Relaxed surfaces of CrSi (P213)

Miller indices refer to the conventional cell with roughly a = 4.5 Å. A slab's termination, or an adsorbate's site, needn't be the most stable one. Unless it was free, the lattice is the bulk crystal's, which may come from another functional.

A (100) slab (12 Cr and 12 Si atoms), relaxed in PBEsol:
24
Lattice="4.5479 0 0 0 4.5479 0 0 0 26.6697" pbc="T T F"
Si 0.859 2.695 7.211
Cr 3.178 1.872 7.461
Si 2.635 4.203 8.033
Cr 0.433 0.447 8.144
Cr 3.971 2.781 9.31
Si 1.763 1.792 9.536
Si 4.089 0.413 10.367
Cr 1.781 4.021 10.458
Cr 2.779 1.75 11.694
Si 0.419 2.719 11.753
Cr 0.503 0.504 12.69
Si 2.716 4.089 12.655
Si 1.831 1.815 14.015
Cr 4.045 2.778 13.979
Si 4.129 0.445 14.916
Cr 1.769 4.024 14.976
Cr 2.767 1.747 16.212
Si 0.458 2.687 16.303
Si 2.785 4.066 17.134
Cr 0.577 0.507 17.36
Cr 4.115 2.721 18.526
Si 1.912 1.929 18.636
Cr 1.37 4.146 19.209
Si 3.689 0.421 19.458

A (110) slab (16 Cr and 16 Si atoms), relaxed in PBEsol:
32
Lattice="4.5479 0 0 0 6.4316 0 0 0 26.7932" pbc="T T F"
Si 1.578 0.536 7.11
Si 2.742 2.662 7.816
Cr 3.831 0.541 7.915
Cr 0.471 3.178 8.538
Cr 2.858 4.964 8.601
Si 0.528 5.432 9.313
Cr 1.787 0.93 9.489
Si 4.124 1.59 10.037
Si 1.897 3.255 10.341
Cr 4.109 3.942 10.959
Si 2.765 5.785 10.988
Cr 0.547 6.41 11.697
Cr 2.789 1.602 11.879
Si 0.461 2.225 12.589
Cr 1.777 4.099 12.575
Si 4.119 4.824 13.216
Si 1.845 0 13.577
Cr 4.051 0.725 14.218
Si 2.735 2.599 14.205
Cr 0.515 3.221 14.915
Cr 2.821 4.845 15.096
Cr 1.836 0.882 15.834
Si 0.491 5.47 15.805
Si 4.171 1.569 16.452
Si 1.85 3.233 16.756
Cr 4.061 3.893 17.304
Si 2.802 5.824 17.48
Cr 0.584 6.291 18.192
Cr 2.745 1.645 18.256
Cr 1.557 4.283 18.878
Si 0.468 2.162 18.977
Si 3.852 4.288 19.683

A (201) slab (24 Cr and 24 Si atoms), relaxed in PBEsol:
48
Lattice="4.5479 0 0 0 10.1693 0 0 0 25.0685" pbc="T T F"
Si 1.628 1.239 7.091
Si 2.529 3.728 7.305
Cr 2.356 8.868 7.432
Si 0.093 9.563 7.42
Si 4.356 7.069 7.479
Cr 3.901 1.71 7.738
Cr 0.22 4.57 7.849
Cr 2.026 6.269 8.023
Cr 2.826 10.089 9.083
Cr 1.691 2.346 9.249
Si 2.952 7.769 9.5
Cr 0.647 8.344 9.539
Si 4.042 3.131 9.61
Si 1.868 4.631 9.586
Cr 4.182 5.72 9.655
Si 0.472 0.552 9.814
Cr 1.862 6.425 11.114
Si 2.755 1.436 11.216
Cr 2.898 3.816 11.447
Si 1.834 8.982 11.431
Si 4.232 7.318 11.573
Cr 0.559 2.262 11.729
Cr 4.072 9.834 11.815
Si 0.537 4.66 11.883
Si 2.811 5.509 13.186
Cr 1.798 0.336 13.253
Cr 2.833 7.908 13.34
Si 1.958 2.851 13.495
Si 4.108 1.187 13.638
Cr 0.625 6.354 13.622
Si 0.482 8.733 13.853
Cr 4.136 3.745 13.955
Si 2.746 9.618 15.255
Cr 1.908 4.449 15.414
Cr 2.921 1.826 15.529
Si 4.142 5.538 15.483
Si 1.768 7.038 15.458
Si 0.678 2.4 15.569
Cr 3.965 7.823 15.82
Cr 0.552 0.08 15.985
Cr 4.3 3.901 17.046
Cr 2.494 5.599 17.219
Cr 1.627 8.459 17.331
Si 2.367 0.607 17.648
Cr 0.082 1.301 17.637
Si 2.082 3.1 17.59
Si 0.255 6.441 17.764
Si 3.902 8.93 17.977

A (111) slab (16 Cr and 16 Si atoms), relaxed in PBEsol with the first 14 atoms held:
32
Lattice="6.4316 0 0 3.2158 5.57 0 0 0 24.442" pbc="T T F"
Si 3.845 0.363 10.452
Si 1.608 2.059 10.452
Si 4.195 3.148 10.452
Cr 5.71 1.44 11.214
Cr 8.761 4.225 11.214
Cr 4.824 5.475 11.214
Si 6.432 3.713 12.051
Cr 3.216 1.857 12.391
Si 4.824 0.202 13.078
Si 0.979 1.291 13.078
Si 3.845 4.076 13.078
Cr 5.545 2.369 13.839
Cr 8.04 3.618 13.839
Cr 5.71 5.154 13.839
Cr 0 0 7.375
Si 7.046 2.232 7.874
Si 4.841 3.922 7.874
Si 7.408 4.986 7.874
Cr 2.294 0.554 8.546
Cr 4.805 1.709 8.546
Cr 2.549 3.307 8.546
Si 0 0 9.534
Cr 6.432 3.713 9.775
Si 3.216 1.857 14.639
Cr 0 0 14.975
Si 7.053 2.258 15.736
Si 4.861 3.903 15.736
Si 7.381 4.979 15.736
Cr 2.237 0.614 16.379
Cr 4.782 1.63 16.379
Cr 2.629 3.326 16.379
Si 0 0 17.324
